Relaxed surfaces of As2S3 (Fd-3m)

Miller indices refer to the conventional cell with roughly a = 13.6 Å. A slab's termination, or an adsorbate's site, needn't be the most stable one. Unless it was free, the lattice is the bulk crystal's, which may come from another functional.

A (111) slab (16 As and 24 S atoms), relaxed in r2SCAN+rVV10:
40
Lattice="9.6666 0 0 -4.8333 8.3715 0 0 0 26.6766" pbc="T T F"
S 3.054 1.763 6.866
S 6.613 1.763 6.866
S 4.833 4.845 6.866
As 4.833 0.589 7.589
As 2.927 3.891 7.589
As 6.74 3.891 7.589
As 0 0 8.03
S 0 2.071 8.91
S -3.04 7.336 8.91
S 3.04 7.336 8.91
S 4.833 0.723 9.831
S 3.042 3.824 9.831
S 6.624 3.824 9.831
As 4.833 2.79 10.718
As 0 2.208 11.154
As -2.921 7.267 11.154
As 2.921 7.267 11.154
S 1.796 1.037 11.841
S 7.87 1.037 11.841
S 4.833 6.298 11.841
S 0 2.074 14.835
S -3.037 7.335 14.835
S 3.037 7.335 14.835
As 1.912 1.104 15.522
As 7.754 1.104 15.522
As 4.833 6.163 15.522
As 0 5.581 15.959
S -1.791 4.547 16.845
S 1.791 4.547 16.845
S 0 7.649 16.845
S 1.794 1.036 17.767
S 7.873 1.036 17.767
S 4.833 6.3 17.767
As 0 0 18.647
As -1.906 4.48 19.088
As 1.906 4.48 19.088
As 0 7.782 19.088
S 0 3.526 19.81
S -1.779 6.608 19.81
S 1.779 6.608 19.81

A (110) slab (24 As and 36 S atoms), relaxed in r2SCAN+rVV10:
60
Lattice="9.6666 0 0 0 13.6706 0 0 0 27.3723" pbc="T T F"
As 0 1.328 6.907
As 4.833 2.089 6.907
S 3.053 3.464 7.002
S 6.614 3.464 7.002
S 1.781 13.625 7.002
S 7.886 13.625 7.002
S 4.833 0.901 8.814
S 0 2.516 8.814
As 2.926 4.783 8.819
As 6.74 4.783 8.819
S 4.833 5.979 8.783
S 0 11.109 8.783
As 1.907 12.305 8.819
As 7.76 12.305 8.819
S 3.041 3.432 10.611
S 6.625 3.432 10.611
S 1.792 13.657 10.611
S 7.874 13.657 10.611
As 0 1.342 10.733
As 4.833 2.075 10.733
As 4.833 8.175 11.773
As 0 8.913 11.773
S 3.04 6.82 11.891
S 6.627 6.82 11.891
S 1.793 10.268 11.891
S 7.873 10.268 11.891
S 4.833 4.278 13.686
As 2.921 5.469 13.686
As 6.745 5.469 13.686
S 0 7.729 13.686
S 4.833 9.359 13.686
As 1.912 11.619 13.686
As 7.754 11.619 13.686
S 0 12.81 13.686
S 3.04 6.82 15.481
S 6.627 6.82 15.481
S 1.793 10.268 15.481
S 7.873 10.268 15.481
As 4.833 8.175 15.599
As 0 8.913 15.599
As 0 1.342 16.64
As 4.833 2.075 16.64
S 3.041 3.432 16.761
S 6.625 3.432 16.761
S 1.792 13.657 16.761
S 7.874 13.657 16.761
S 4.833 0.901 18.558
S 0 2.516 18.558
As 2.926 4.783 18.554
As 6.74 4.783 18.554
S 4.833 5.979 18.589
S 0 11.109 18.589
As 1.907 12.305 18.554
As 7.76 12.305 18.554
S 3.053 3.464 20.371
S 6.614 3.464 20.371
S 1.781 13.625 20.371
S 7.886 13.625 20.371
As 0 1.328 20.465
As 4.833 2.089 20.465

A (331) slab (32 As and 48 S atoms), relaxed in r2SCAN+rVV10:
80
Lattice="9.6666 0 0 4.8333 21.0678 0 0 0 27.5665" pbc="T T F"
S 3.053 2.889 6.886
S 6.613 2.889 6.886
As 4.833 1.532 7.122
As 9.667 0.798 7.301
S 6.613 20.554 7.72
S 12.72 20.554 7.72
S 4.833 5.755 8.021
As 2.927 4.602 8.338
As 6.74 4.602 8.338
S 9.667 2.407 8.869
S 4.833 0.833 9.257
As 6.74 19.709 9.801
As 12.593 19.709 9.801
S 7.888 10.736 10.005
S 11.445 10.736 10.005
S 4.833 18.539 10.051
As 9.667 9.374 10.223
S 3.041 3.717 10.402
S 6.626 3.717 10.402
As 4.833 8.635 10.388
As 4.833 2.429 10.84
S 3.04 7.346 10.819
S 6.627 7.346 10.819
As 9.667 1.726 11.013
S 1.792 0.381 11.22
S 7.874 0.381 11.22
S 9.667 13.587 11.184
As 7.76 12.426 11.485
As 11.573 12.426 11.485
S 4.833 10.23 11.975
S 9.667 8.64 12.346
As 2.921 6.449 12.879
As 6.745 6.449 12.879
S 4.833 5.295 13.161
S 6.627 18.432 13.254
S 12.706 18.432 13.254
S 7.877 11.51 13.533
S 11.456 11.51 13.533
As 4.833 17.088 13.456
As 9.667 16.398 13.613
As 9.667 10.214 13.954
S 7.877 15.102 14.034
S 11.456 15.102 14.034
As 4.833 9.524 14.11
S 3.039 8.18 14.312
S 6.627 8.18 14.312
S 9.667 0.25 14.406
As 6.745 20.163 14.688
As 12.588 20.163 14.688
S 9.667 17.971 15.22
S 4.833 16.382 15.591
As 7.76 14.185 16.082
As 11.573 14.185 16.082
S 3.041 5.163 16.346
S 6.625 5.163 16.346
S 9.667 13.025 16.383
As 4.833 3.818 16.554
As 9.667 3.115 16.726
S 6.627 19.266 16.747
S 12.707 19.266 16.747
S 1.793 1.827 17.165
S 7.874 1.827 17.165
As 4.833 17.977 17.178
As 9.667 17.238 17.343
S 4.833 8.073 17.515
S 7.888 15.876 17.562
S 11.445 15.876 17.562
As 2.926 6.903 17.765
As 6.74 6.903 17.765
S 9.667 4.712 18.31
S 4.833 3.137 18.697
As 1.907 0.942 19.228
As 7.76 0.942 19.228
S 4.833 20.857 19.546
S 3.053 6.058 19.846
S 6.613 6.058 19.846
As 4.833 4.746 20.265
As 9.667 4.012 20.445
S 1.78 2.655 20.681
S 7.886 2.655 20.681

A (551) slab (48 As and 72 S atoms), relaxed in r2SCAN+rVV10:
120
Lattice="9.6666 0 0 4.8333 34.5165 0 0 0 27.4839" pbc="T T F"
S 3.053 3.034 6.871
S 6.613 3.034 6.871
As 4.833 1.663 7
As 9.667 0.918 7.122
S 6.614 34.095 7.438
S 12.719 34.095 7.438
S 4.833 5.803 8.228
As 2.927 4.629 8.453
As 6.74 4.629 8.453
S 9.667 2.4 8.81
As 9.667 22.841 8.944
S 7.886 24.215 8.87
S 11.447 24.215 8.87
As 4.833 22.08 9.038
S 4.833 0.799 9.074
S 3.053 20.73 9.31
S 6.613 20.73 9.31
As 6.74 33.088 9.445
As 12.593 33.088 9.445
S 4.833 31.902 9.6
S 9.667 26.931 10.325
S 3.04 3.585 10.44
S 6.626 3.585 10.44
As 7.76 25.748 10.512
As 11.573 25.748 10.512
S 1.779 10.618 10.615
S 7.888 10.618 10.615
As 9.667 9.243 10.717
As 4.833 2.267 10.778
As 4.833 8.488 10.828
S 4.833 23.506 10.774
As 9.667 1.553 10.893
S 1.791 0.195 10.997
S 7.876 0.195 10.997
S 9.667 21.895 10.981
S 3.04 7.168 11.15
S 6.626 7.168 11.15
As 2.927 19.659 11.284
As 6.74 19.659 11.284
S 4.833 18.467 11.404
S 9.667 13.359 12.035
As 1.906 12.177 12.233
As 7.761 12.177 12.233
S 4.833 9.946 12.541
S 7.878 24.63 12.459
S 11.455 24.63 12.459
As 9.667 23.294 12.741
S 9.667 8.332 12.771
As 4.833 22.592 12.828
S 6.627 31.544 12.783
S 12.706 31.544 12.783
S 3.044 21.23 12.887
S 6.623 21.23 12.887
As 4.833 30.187 12.874
As 9.667 29.491 12.978
As 2.921 6.104 13.129
As 6.745 6.104 13.129
S 4.833 4.93 13.316
S 7.876 28.164 13.288
S 11.457 28.164 13.288
S 1.79 11.09 14.195
S 7.876 11.09 14.195
S 4.833 34.324 14.168
As 6.745 33.15 14.355
As 12.588 33.15 14.355
As 9.667 9.763 14.506
As 4.833 9.067 14.61
S 3.044 18.024 14.597
S 6.623 18.024 14.597
S 3.039 7.71 14.7
S 6.627 7.71 14.7
As 9.667 15.96 14.743
As 4.833 16.662 14.656
S 9.667 30.922 14.713
S 4.833 29.308 14.943
S 7.878 14.624 15.025
S 11.455 14.624 15.025
As 7.761 27.077 15.251
As 11.573 27.077 15.251
S 9.667 25.895 15.449
S 4.833 20.787 16.08
As 2.927 19.595 16.2
As 6.74 19.595 16.2
S 6.626 32.086 16.334
S 12.707 32.086 16.334
S 3.042 4.543 16.487
S 6.624 4.543 16.487
S 9.667 17.359 16.503
As 4.833 3.185 16.591
As 9.667 2.471 16.706
S 4.833 15.748 16.71
As 4.833 30.766 16.656
As 9.667 30.011 16.767
S 7.888 28.637 16.869
S 11.445 28.637 16.869
S 1.793 1.153 17.044
S 7.874 1.153 17.044
As 1.906 13.506 16.972
As 7.76 13.506 16.972
S 9.667 12.323 17.159
S 4.833 7.352 17.884
As 2.926 6.166 18.039
As 6.74 6.166 18.039
S 3.053 18.524 18.174
S 6.613 18.524 18.174
S 9.667 3.939 18.41
As 4.833 17.174 18.446
As 9.667 16.413 18.54
S 7.886 15.039 18.614
S 11.447 15.039 18.614
S 4.833 2.338 18.674
As 1.906 0.109 19.031
As 7.76 0.109 19.031
S 4.833 33.452 19.256
S 3.053 5.159 20.046
S 6.614 5.159 20.046
As 4.833 3.819 20.362
As 9.667 3.074 20.484
S 1.78 1.704 20.613
S 7.887 1.704 20.613

A (210) slab (32 As and 48 S atoms), relaxed in r2SCAN+rVV10:
80
Lattice="13.6706 0 0 -6.8353 15.2842 0 0 0 29.1192" pbc="T T F"
S 10.329 5.823 6.946
As 11.675 4.08 7.405
S 10.303 2.409 8.019
S 0.079 1.147 8.434
As 8.971 6.462 8.619
As 5.52 14.721 8.882
S 7.775 4.634 9.152
S -0.812 4.693 9.215
S 6.869 13.039 9.526
As 8.965 2.831 9.778
S 3.349 11.82 9.949
As 1.398 1.809 10.13
S 10.332 6.927 10.347
As 4.72 10.097 10.411
S 11.16 0.024 10.692
S -4.266 15.253 10.688
As -2.017 5.24 11.035
S 3.348 8.438 11.069
As -5.483 13.463 11.3
S 10.3 3.497 11.458
S 6.842 7.255 11.517
As 2.039 12.513 11.642
S 0.031 2.266 11.856
As 5.498 5.508 11.964
S 0.842 10.694 12.216
S 5.923 10.699 12.21
As 12.334 0.608 12.521
S 6.859 3.852 12.654
As 2.042 8.895 12.844
S 6.84 14.142 12.966
S 3.433 2.642 13.063
As 8.182 7.946 13.187
S 3.403 12.971 13.369
As 4.788 0.91 13.531
S 4.297 6.115 13.767
S 9.374 6.139 13.801
As 4.762 11.306 14.039
S -3.404 14.526 14.198
As 8.191 4.322 14.406
S 3.403 9.574 14.497
S 0.015 13.352 14.622
As 2.062 3.321 14.714
S 6.822 8.4 14.921
As -1.345 11.62 15.08
S 0.879 1.503 15.318
S 5.956 1.528 15.352
As 5.465 6.732 15.588
S 0.015 9.955 15.75
As -4.764 14.98 15.932
S 6.82 5 16.057
S -3.422 8.785 16.153
As 1.376 14.031 16.276
S 3.394 3.79 16.465
As -2.081 7.034 16.599
S -2.506 12.227 16.909
S 2.575 12.233 16.903
As 4.755 2.134 17.155
S 10.222 5.376 17.263
As 1.378 10.413 17.478
S 3.411 0.387 17.602
S -0.047 4.145 17.661
As 8.901 9.463 17.819
S 0.07 14.488 18.05
As 12.27 2.402 18.084
S -0.907 7.618 18.427
S 7.683 7.674 18.432
As -1.303 12.829 18.708
S -0.079 0.715 18.772
As 8.855 5.833 18.989
S 0.069 11.107 19.17
As 1.288 4.811 19.341
S -3.451 9.887 19.593
S 11.065 2.949 19.904
S 2.478 3.008 19.967
As -2.102 8.205 20.237
As 1.282 1.18 20.5
S 10.174 6.495 20.685
S -0.05 5.233 21.1
As -1.422 3.562 21.714
S -0.077 1.819 22.173

A (211) slab (32 As and 48 S atoms), relaxed in r2SCAN+rVV10:
80
Lattice="9.6666 0 0 0 23.6781 0 0 0 26.6691" pbc="T T F"
S 0 3.495 7.013
As 0 7.229 6.95
S 0 9.473 7.105
S 1.779 0.575 8.006
S 7.888 0.575 8.006
As 1.907 2.822 7.999
As 7.76 2.822 7.999
S 1.816 6.548 8.088
S 7.851 6.548 8.088
As 0 23.376 9.068
As 0 10.297 9.196
As 4.833 22.929 9.666
S 4.833 1.495 9.833
S 4.833 19.149 9.792
S 1.793 3.49 10.142
S 7.874 3.49 10.142
As 1.912 7.172 10.247
As 7.755 7.172 10.247
S 1.819 9.419 10.185
S 7.848 9.419 10.185
As 2.926 18.501 10.796
As 6.74 18.501 10.796
S 3.041 22.229 10.832
S 6.626 22.229 10.832
S 3.054 16.254 10.859
S 6.612 16.254 10.859
S 0 0.553 11.146
S 0 6.478 11.203
As 0 2.795 11.312
As 4.833 2.351 11.911
As 4.833 15.406 11.946
As 0 14.984 12.56
S 0 11.334 12.726
S 0 17.23 12.669
S 3.037 1.465 12.939
S 6.629 1.465 12.939
S 3.038 19.218 12.921
S 6.628 19.218 12.921
As 2.92 22.895 12.977
As 6.747 22.895 12.977
S 1.796 8.401 13.73
S 7.871 8.401 13.73
As 1.914 10.649 13.692
As 7.753 10.649 13.692
S 1.795 14.326 13.748
S 7.872 14.326 13.748
S 4.833 22.21 13.943
S 4.833 16.314 14
As 4.833 18.56 14.109
As 0 18.138 14.723
As 0 7.515 14.758
As 4.833 7.071 15.357
S 4.833 3.388 15.466
S 4.833 9.313 15.523
S 1.793 11.315 15.837
S 7.874 11.315 15.837
S 1.779 17.29 15.81
S 7.887 17.29 15.81
As 1.907 15.043 15.873
As 7.76 15.043 15.873
As 2.921 2.694 16.422
As 6.745 2.694 16.422
S 3.014 0.447 16.484
S 6.652 0.447 16.484
S 3.041 6.376 16.527
S 6.626 6.376 16.527
S 0 8.371 16.837
S 0 14.395 16.877
As 0 10.615 17.003
As 4.833 23.247 17.473
As 4.833 10.168 17.601
S 3.017 3.317 18.582
S 6.649 3.317 18.582
As 2.926 7.044 18.67
As 6.74 7.044 18.67
S 3.054 9.291 18.663
S 6.612 9.291 18.663
S 4.833 0.393 19.564
As 4.833 2.637 19.719
S 4.833 6.371 19.656

A (733) slab (56 As and 84 S atoms), relaxed in r2SCAN+rVV10:
140
Lattice="9.6666 0 0 -4.8333 39.5621 0 0 0 28.6594" pbc="T T F"
S 0 1.396 6.902
As 4.833 38.709 6.914
S 4.833 34.986 7.252
S -3.018 38.113 8.098
S 3.018 38.113 8.098
As -2.926 34.388 8.285
As 2.926 34.388 8.285
S -3.054 32.148 8.462
S 3.054 32.148 8.462
As 4.833 15.098 8.67
S 4.833 17.347 8.657
As 0 2.374 8.926
S 4.833 11.373 9.007
As 4.833 31.354 9.587
S 3.018 14.503 9.855
S 6.648 14.503 9.855
S 1.819 1.571 9.977
S 7.848 1.571 9.977
As 2.926 10.775 10.041
As 6.74 10.775 10.041
S 3.054 8.535 10.218
S 6.612 8.535 10.218
As 0 30.961 10.219
S 0 33.21 10.216
As -2.921 38.897 10.205
As 2.921 38.897 10.205
S -3.041 35.215 10.373
S 3.041 35.215 10.373
S 0 27.199 10.619
As 4.833 18.326 10.68
S 4.833 38.276 11.21
As 4.833 7.741 11.344
S -1.792 30.349 11.434
S 1.792 30.349 11.434
S 4.833 32.363 11.594
As 4.833 34.611 11.592
S 3.014 17.524 11.732
S 6.652 17.524 11.732
As -1.906 26.625 11.667
As 1.906 26.625 11.667
S -1.779 24.389 11.898
S 1.779 24.389 11.898
As 0 7.353 11.978
S 0 9.603 11.972
As 2.921 15.288 11.962
As 6.745 15.288 11.962
S 3.041 11.604 12.127
S 6.626 11.604 12.127
As 0 34.22 12.224
S 0 3.673 12.366
S 4.833 14.668 12.967
As 0 23.626 13.046
S 1.796 6.749 13.192
S 7.871 6.749 13.192
As 4.833 11.001 13.347
S -1.796 33.414 13.316
S 1.796 33.414 13.316
As 1.913 3.058 13.376
As 7.753 3.058 13.376
S 4.833 8.753 13.351
As -1.913 31.175 13.524
As 1.913 31.175 13.524
S 1.796 0.819 13.586
S 7.871 0.819 13.586
S 4.833 25.504 13.633
As 4.833 23.256 13.692
S -1.795 27.5 13.733
S 1.795 27.5 13.733
As 0 10.614 13.98
S 4.833 19.626 14.12
S 0 30.565 14.54
As 0 0.015 14.68
S 3.038 22.691 14.926
S 6.628 22.691 14.926
S 0 24.687 15.027
As 0 26.935 14.967
S 1.796 9.81 15.074
S 7.871 9.81 15.074
As 2.92 19.016 15.135
As 6.747 19.016 15.135
S 4.833 1.876 15.309
As 1.913 7.571 15.283
As 7.753 7.571 15.283
S 3.037 16.777 15.343
S 6.629 16.777 15.343
As 0 39.19 15.313
S 1.796 3.88 15.467
S 7.871 3.88 15.467
As 4.833 26.565 15.613
S 0 35.523 15.692
S 0 6.955 16.293
As 4.833 15.971 16.436
S -1.792 38.586 16.532
S 1.792 38.586 16.532
S 0 1.026 16.688
As 0 3.275 16.681
As -1.912 34.903 16.698
As 1.912 34.903 16.698
S -3.054 25.802 16.761
S 3.054 25.802 16.761
S -1.819 32.667 16.928
S 1.819 32.667 16.928
As 2.927 23.565 16.992
As 6.74 23.565 16.992
As 0 15.579 17.068
S 0 17.828 17.065
S 3.042 19.841 17.225
S 6.625 19.841 17.225
As 4.833 2.887 17.315
S 0 11.915 17.45
S 4.833 22.992 18.041
As 0 31.864 17.979
S -1.793 14.975 18.287
S 1.793 14.975 18.287
S 3.054 2.093 18.442
S 6.612 2.093 18.442
S 4.833 16.98 18.444
As 4.833 19.23 18.44
As 1.912 11.294 18.454
As 7.755 11.294 18.454
As -1.907 39.415 18.619
As 1.907 39.415 18.619
S 1.819 9.058 18.683
S 7.848 9.058 18.683
S -1.815 35.688 18.804
S 1.815 35.688 18.804
As 0 18.837 19.073
As 0 8.254 19.733
S 0 38.818 19.652
S 0 32.843 20.002
As 0 35.093 19.989
S -1.779 18.043 20.198
S 1.779 18.043 20.198
As -1.907 15.803 20.374
As 1.907 15.803 20.374
S 1.815 12.077 20.561
S 7.851 12.077 20.561
S 0 15.205 21.407
As 0 11.482 21.746
S 0 9.232 21.757

A (311) slab (24 As and 36 S atoms), relaxed in r2SCAN+rVV10:
60
Lattice="9.6666 0 0 -4.8333 16.0302 0 0 0 27.7457" pbc="T T F"
S 0 1.134 6.913
As 4.833 14.929 7.17
S 4.833 11.264 7.915
S -3.018 14.468 8.413
S 3.018 14.468 8.413
As 0 2.327 8.818
As -2.926 10.786 9.008
As 2.926 10.786 9.008
S 3.054 8.579 9.431
S 6.612 8.579 9.431
S 1.819 1.644 9.951
S 7.847 1.644 9.951
As -2.921 15.476 10.422
As 2.921 15.476 10.422
As 4.833 7.914 10.638
S -3.041 11.838 10.991
S 3.041 11.838 10.991
S 0 9.831 11.059
As 0 7.596 11.311
S 4.833 14.969 11.488
S 0 3.984 12.102
As 4.833 11.372 12.27
S 4.833 9.138 12.522
S -1.796 7.128 12.584
S 1.796 7.128 12.584
As 0 11.056 12.944
As 1.914 3.484 13.174
As 7.753 3.484 13.174
S 1.796 1.281 13.627
S 7.87 1.281 13.627
S -1.796 10.377 14.119
S 1.796 10.377 14.119
As -1.914 8.174 14.572
As 1.914 8.174 14.572
As 0 0.602 14.802
S 4.833 2.52 15.224
S 1.796 4.53 15.162
S 7.871 4.53 15.162
As 4.833 0.286 15.475
S 0 7.674 15.643
S 0 12.719 16.258
As 0 4.063 16.435
S 0 1.828 16.687
S -1.792 15.85 16.754
S 1.792 15.85 16.754
As 4.833 3.745 17.108
As -1.912 12.213 17.324
As 1.912 12.213 17.324
S -1.819 10.014 17.795
S 1.819 10.014 17.795
S 3.054 3.08 18.315
S 6.612 3.08 18.315
As 2.926 0.872 18.737
As 6.74 0.872 18.737
As 0 9.331 18.928
S -1.816 13.221 19.333
S 1.816 13.221 19.333
S 4.833 0.394 19.831
As 0 12.759 20.576
S 0 10.525 20.833

A (100) slab (16 As and 24 S atoms), relaxed in r2SCAN+rVV10:
40
Lattice="9.6666 0 0 0 9.6666 0 0 0 29.2091" pbc="T T F"
S 4.833 0 6.897
As 2.932 0 8.097
As 6.735 0 8.097
S 3.056 1.819 9.413
S 6.611 1.819 9.413
S 3.056 7.848 9.413
S 6.611 7.848 9.413
S 0 0 10.349
As 4.833 1.912 10.79
As 4.833 7.754 10.79
As 0 1.914 11.531
As 0 7.753 11.531
S 4.833 0 11.968
S 1.797 1.795 12.881
S 7.869 1.795 12.881
S 1.797 7.871 12.881
S 7.869 7.871 12.881
S 0 4.833 13.793
As 1.913 0 14.233
As 7.753 0 14.233
As 1.913 4.833 14.976
As 7.753 4.833 14.976
S 0 0 15.416
S 1.797 3.038 16.328
S 7.869 3.038 16.328
S 1.797 6.629 16.328
S 7.869 6.629 16.328
S 4.833 4.833 17.241
As 0 2.92 17.678
As 0 6.747 17.678
As 4.833 2.921 18.419
As 4.833 6.746 18.419
S 0 4.833 18.86
S 3.056 3.015 19.796
S 6.611 3.015 19.796
S 3.056 6.652 19.796
S 6.611 6.652 19.796
As 2.932 4.833 21.112
As 6.735 4.833 21.112
S 4.833 4.833 22.312
